Relaxed crystal structures

Li2ScInO4 (I-4m2), relaxed in r2SCAN:
{"group": "I-4m2", "cell": {"a": 4.248, "c": 9.334}, "sites": [["Sc", "2a", 0, 0, 0], ["In", "2c", 0, 0.5, 0.25], ["Li", "2b", 0, 0, 0.5], ["Li", "2d", 0, 0.5, 0.75], ["O", "4e", 0, 0, 0.2277], ["O", "4f", 0, 0.5, 0.4866]]}

La2InAlO6 (P21/c), relaxed in r2SCANh:
{"group": "P2_1/n", "cell": {"a": 5.578, "b": 5.621, "c": 7.918, "beta": 89.59}, "sites": [["La", "4e", 0.9913, 0.0341, 0.2495], ["In", "2b", 0.5, 0, 0], ["Al", "2c", 0, 0.5, 0], ["O", "4e", 0.0826, 0.4798, 0.2352], ["O", "4e", 0.729, 0.2997, 0.0432], ["O", "4e", 0.1983, 0.2266, 0.9541]]}

Ac2InAlO6 (R-3), relaxed in r2SCAN:
{"group": "R-3", "cell": {"a": 5.711, "c": 13.797}, "sites": [["Ac", "6c", 0, 0, 0.2511], ["In", "3a", 0, 0, 0], ["Al", "3b", 0, 0, 0.5], ["O", "18f", 0.5431, 0.9798, 0.2463]]}

Ra2InTaO6 (Fm-3m), relaxed in r2SCAN:
{"group": "Fm-3m", "cell": {"a": 8.396}, "sites": [["Ra", "8c", 0.25, 0.25, 0.25], ["In", "4a", 0, 0, 0], ["Ta", "4b", 0.5, 0.5, 0.5], ["O", "24e", 0.2615, 0, 0]]}

Y3In2Al3O12 (Ia-3d), relaxed in r2SCAN:
{"group": "Ia-3d", "cell": {"a": 12.435}, "sites": [["Y", "24c", 0.125, 0, 0.25], ["In", "16a", 0, 0, 0], ["Al", "24d", 0.375, 0, 0.25], ["O", "96h", 0.9685, 0.0588, 0.1595]]}

BaLaInSiO6 (F-43m), relaxed in r2SCAN:
{"group": "F-43m", "cell": {"a": 7.878}, "sites": [["Ba", "4c", 0.25, 0.25, 0.25], ["La", "4d", 0.75, 0.75, 0.75], ["In", "4a", 0, 0, 0], ["Si", "4b", 0.5, 0.5, 0.5], ["O", "24f", 0.2707, 0, 0]]}
